Relaxed structures: Fm-3m HfO2(110) on R3m BaTiO3(11-20)

4 cells of HfO2(110) on 3 of BaTiO3(11-20), with [1-10] along [0001]; the film is strained by −2.5% and −2.8% in the plane and +2.5% along its normal. The learned potential PET-MAD placed the film on the substrate, for up to three pairs of terminations. DFT then relaxed up to 6 Å on each side of the interface, with the rest of the substrate held and the rest of the film rigid, and the same atoms of each slab alone.

The strained slab of Fm-3m HfO2(110) alone (44 Hf and 88 O atoms), relaxed in r2SCAN+rVV10:
132
Lattice="4.0169 5.6645 0 -7.9878 5.6645 0 0 0 33.6" pbc="T T F"
O -0.568 3.255 7.271
O -4.56 6.086 7.27
O 3.131 4.889 7.762
O -0.862 7.721 7.761
O 1.202 6.256 7.934
O -2.793 9.088 7.934
Hf -0.837 1.406 8.072
Hf 1.088 4.12 8.072
Hf -4.83 4.237 8.072
Hf -2.906 6.952 8.072
O 1.249 1.966 8.158
O -2.746 4.798 8.158
Hf 0.118 7.025 9.425
Hf -3.876 9.857 9.425
O -1.824 2.265 9.651
O -0.049 4.767 9.652
O -5.818 5.097 9.651
O -4.043 7.599 9.651
O -0.07 0.578 9.89
O -4.064 3.41 9.891
O 2.123 3.67 9.89
O -1.871 6.502 9.89
Hf -2.088 4.333 9.971
Hf -6.082 7.165 9.971
O 0.829 6.52 11.461
O -3.165 9.352 11.461
O 0.866 2.238 11.607
O -3.127 5.07 11.607
Hf -1.114 1.448 11.674
O -1.131 3.653 11.736
Hf -5.108 4.28 11.674
Hf 0.956 4.367 11.674
O -5.124 6.485 11.736
Hf -3.038 7.199 11.674
O 2.82 5.108 11.881
O -1.174 7.941 11.881
O -0.099 0.793 13.496
O -2.064 2.187 13.497
O -4.093 3.626 13.496
O 1.909 3.626 13.496
Hf -2.074 4.322 13.496
O -6.058 5.019 13.497
O -0.055 5.019 13.497
O -2.084 6.458 13.496
Hf -6.068 7.154 13.496
Hf -0.066 7.154 13.496
O -4.049 7.851 13.497
Hf -4.06 9.986 13.496
Hf -1.082 1.49 15.323
O 0.937 2.187 15.323
O -1.092 3.626 15.323
Hf -5.076 4.322 15.323
Hf 0.927 4.322 15.323
O -3.057 5.019 15.323
O 2.946 5.019 15.323
O -5.086 6.458 15.323
O 0.917 6.458 15.323
Hf -3.067 7.154 15.323
O -1.048 7.851 15.323
O -3.077 9.29 15.323
O -0.099 0.793 17.149
O -2.064 2.187 17.15
O -4.093 3.626 17.149
O 1.909 3.626 17.149
Hf -2.074 4.322 17.149
O -6.058 5.019 17.15
O -0.055 5.019 17.15
O -2.084 6.458 17.149
Hf -6.068 7.154 17.149
Hf -0.066 7.154 17.149
O -4.049 7.851 17.15
Hf -4.06 9.986 17.149
Hf -1.082 1.49 18.976
O 0.937 2.187 18.976
O -1.092 3.626 18.976
Hf -5.076 4.322 18.976
Hf 0.927 4.322 18.976
O -3.057 5.019 18.976
O 2.946 5.019 18.976
O -5.086 6.458 18.976
O 0.917 6.458 18.976
Hf -3.067 7.154 18.976
O -1.048 7.851 18.976
O -3.077 9.29 18.976
O -0.099 0.793 20.803
O -2.064 2.187 20.803
O -4.093 3.626 20.803
O 1.909 3.626 20.803
Hf -2.074 4.322 20.803
O -6.058 5.019 20.803
O -0.055 5.019 20.803
O -2.084 6.458 20.803
Hf -6.068 7.154 20.803
Hf -0.066 7.154 20.803
O -4.049 7.851 20.803
Hf -4.06 9.986 20.803
Hf -1.08 1.487 22.564
O 0.949 2.18 22.633
O -1.081 3.618 22.631
Hf -5.073 4.32 22.564
Hf 0.929 4.32 22.564
O -3.045 5.012 22.633
O 2.957 5.012 22.633
O -5.074 6.45 22.631
O 0.928 6.45 22.631
Hf -3.065 7.152 22.564
O -1.036 7.844 22.633
O -3.066 9.282 22.631
O -0.101 0.795 24.449
O -4.095 3.627 24.449
O 1.907 3.628 24.449
O -2.087 6.46 24.449
O -2.082 2.2 24.455
O -6.076 5.032 24.455
O -0.073 5.032 24.455
O -4.067 7.865 24.455
Hf -2.079 4.326 24.616
Hf -6.073 7.158 24.616
Hf -0.071 7.158 24.616
Hf -4.065 9.99 24.616
Hf -1.086 1.493 26.071
Hf -5.08 4.326 26.071
Hf 0.923 4.326 26.071
Hf -3.071 7.158 26.071
O 0.907 2.208 26.326
O -1.059 3.603 26.333
O -3.087 5.04 26.326
O 2.915 5.04 26.326
O -5.053 6.436 26.333
O 0.949 6.436 26.333
O -1.079 7.872 26.326
O -3.045 9.268 26.333
